Relaxed crystal structures

NiSbS (P213), relaxed in PBE:
{"group": "P2_13", "cell": {"a": 5.958}, "sites": [["Ni", "4a", 0.2701, 0.2701, 0.2701], ["Sb", "4a", 0.6204, 0.6204, 0.6204], ["S", "4a", 0.8691, 0.8691, 0.8691]]}

FeSbS (P21/c), relaxed in PBE:
{"group": "P2_1/c", "cell": {"a": 6.06, "b": 5.926, "c": 6.04, "beta": 112.5}, "sites": [["Fe", "4e", 0.3026, 0.018, 0.3031], ["Sb", "4e", 0.147, 0.633, 0.3689], ["S", "4e", 0.3585, 0.3609, 0.17]]}

Mo2SbS2 (P21/m), relaxed in PBE:
{"group": "P2_1/m", "cell": {"a": 6.597, "b": 3.203, "c": 9.541, "beta": 106.11}, "sites": [["Mo", "2e", 0.3396, 0.25, 0.0214], ["Mo", "2e", 0.1046, 0.25, 0.614], ["Sb", "2e", 0.0037, 0.25, 0.1615], ["S", "2e", 0.4692, 0.25, 0.8115], ["S", "2e", 0.7367, 0.25, 0.5059]]}

CoSbS (P213), relaxed in PBE:
{"group": "P2_13", "cell": {"a": 5.848}, "sites": [["Co", "4a", 0.2697, 0.2697, 0.2697], ["Sb", "4a", 0.6217, 0.6217, 0.6217], ["S", "4a", 0.8727, 0.8727, 0.8727]]}

Sc2SbS (R-3m), relaxed in PBE:
{"group": "R-3m", "cell": {"a": 3.874, "c": 19.7}, "sites": [["Sc", "6c", 0, 0, 0.2609], ["S", "3a", 0, 0, 0], ["Sb", "3b", 0, 0, 0.5]]}

Fe3Sb2S4 (P21/c), relaxed in PBE:
{"group": "P2_1/c", "cell": {"a": 8.365, "b": 5.803, "c": 5.971, "beta": 91.39}, "sites": [["Fe", "2a", 0, 0, 0], ["Fe", "4e", 0.2961, 0.0168, 0.3035], ["S", "4e", 0.0665, 0.865, 0.3595], ["S", "4e", 0.2554, 0.1386, 0.95], ["Sb", "4e", 0.3986, 0.8686, 0.6806]]}

MnSbS (P21/c), relaxed in PBE:
{"group": "P2_1/c", "cell": {"a": 6.195, "b": 6.027, "c": 6.153, "beta": 113.11}, "sites": [["Mn", "4e", 0.3094, 0.0183, 0.3082], ["Sb", "4e", 0.1441, 0.6339, 0.369], ["S", "4e", 0.3592, 0.3612, 0.1668]]}

MnSbS (P21/c), no spin, relaxed in PBE:
{"group": "P2_1/c", "cell": {"a": 6.152, "b": 5.987, "c": 6.148, "beta": 114.03}, "sites": [["Mn", "4e", 0.3147, 0.0153, 0.3155], ["Sb", "4e", 0.1436, 0.6311, 0.3675], ["S", "4e", 0.3539, 0.3612, 0.1688]]}

Ti2SbS (P63/mmc), relaxed in PBE:
{"group": "P6_3/mmc", "cell": {"a": 3.621, "c": 12.578}, "sites": [["Ti", "4f", "1/3", "2/3", 0.0963], ["S", "2a", 0, 0, 0], ["Sb", "2d", "1/3", "2/3", 0.75]]}

Ti5Sb2S3 (R-3m), relaxed in PBE:
{"group": "R-3m", "cell": {"a": 3.585, "c": 46.774}, "sites": [["S", "3a", 0, 0, 0], ["Ti", "6c", 0, 0, 0.3072], ["Sb", "6c", 0, 0, 0.4013], ["Ti", "6c", 0, 0, 0.2239], ["S", "6c", 0, 0, 0.1367], ["Ti", "3b", 0, 0, 0.5]]}

Ti5Sb2S3 (R-3m), no spin, relaxed in PBE:
{"group": "R-3m", "cell": {"a": 3.477, "c": 49.609}, "sites": [["S", "3a", 0, 0, 0], ["Ti", "6c", 0, 0, 0.3591], ["Sb", "6c", 0, 0, 0.2673], ["Ti", "6c", 0, 0, 0.4389], ["S", "6c", 0, 0, 0.1356], ["Ti", "3b", 0, 0, 0.5]]}

Fe4Sb3S5 (P1), relaxed in PBE:
{"group": "P1", "cell": {"a": 6.028, "b": 5.849, "c": 5.998, "alpha": 88.58, "beta": 113.21, "gamma": 91.73}, "sites": [["Fe", "1a", 0.3, 0.008, 0.303], ["Fe", "1a", 0.7086, 0.5257, 0.1977], ["Fe", "1a", 0.6979, 0.9853, 0.6931], ["Fe", "1a", 0.3016, 0.4887, 0.7862], ["S", "1a", 0.1417, 0.647, 0.3781], ["Sb", "1a", 0.8588, 0.1384, 0.13], ["Sb", "1a", 0.8543, 0.3726, 0.6276], ["Sb", "1a", 0.1455, 0.8649, 0.8644], ["S", "1a", 0.3664, 0.3577, 0.1563], ["S", "1a", 0.6428, 0.8646, 0.3287], ["S", "1a", 0.648, 0.6428, 0.8242], ["S", "1a", 0.359, 0.1401, 0.6651]]}

FeSbS (P21/c), relaxed in PBE:
{"group": "P2_1/c", "cell": {"a": 6.862, "b": 5.142, "c": 6.746, "beta": 120.67}, "sites": [["Fe", "4e", 0.3135, 0.0183, 0.2938], ["S", "4e", 0.4328, 0.2926, 0.5793], ["Sb", "4e", 0.9269, 0.2764, 0.0661]]}

FeSbS (Fdd2), no spin, relaxed in PBE:
{"group": "Fdd2", "cell": {"a": 10.089, "b": 11.833, "c": 6.742}, "sites": [["Fe", "8a", 0, 0, 0.198], ["Fe", "8a", 0, 0, 0.8013], ["S", "16b", 0.1541, 0.9262, -0.0126], ["Sb", "16b", 0.1406, 0.9381, 0.5027]]}

RuSbS (P21/c), relaxed in PBE:
{"group": "P2_1/c", "cell": {"a": 6.257, "b": 6.184, "c": 6.266, "beta": 111.68}, "sites": [["Ru", "4e", 0.2971, 0.0137, 0.303], ["Sb", "4e", 0.1489, 0.6297, 0.3708], ["S", "4e", 0.3529, 0.3669, 0.1789]]}
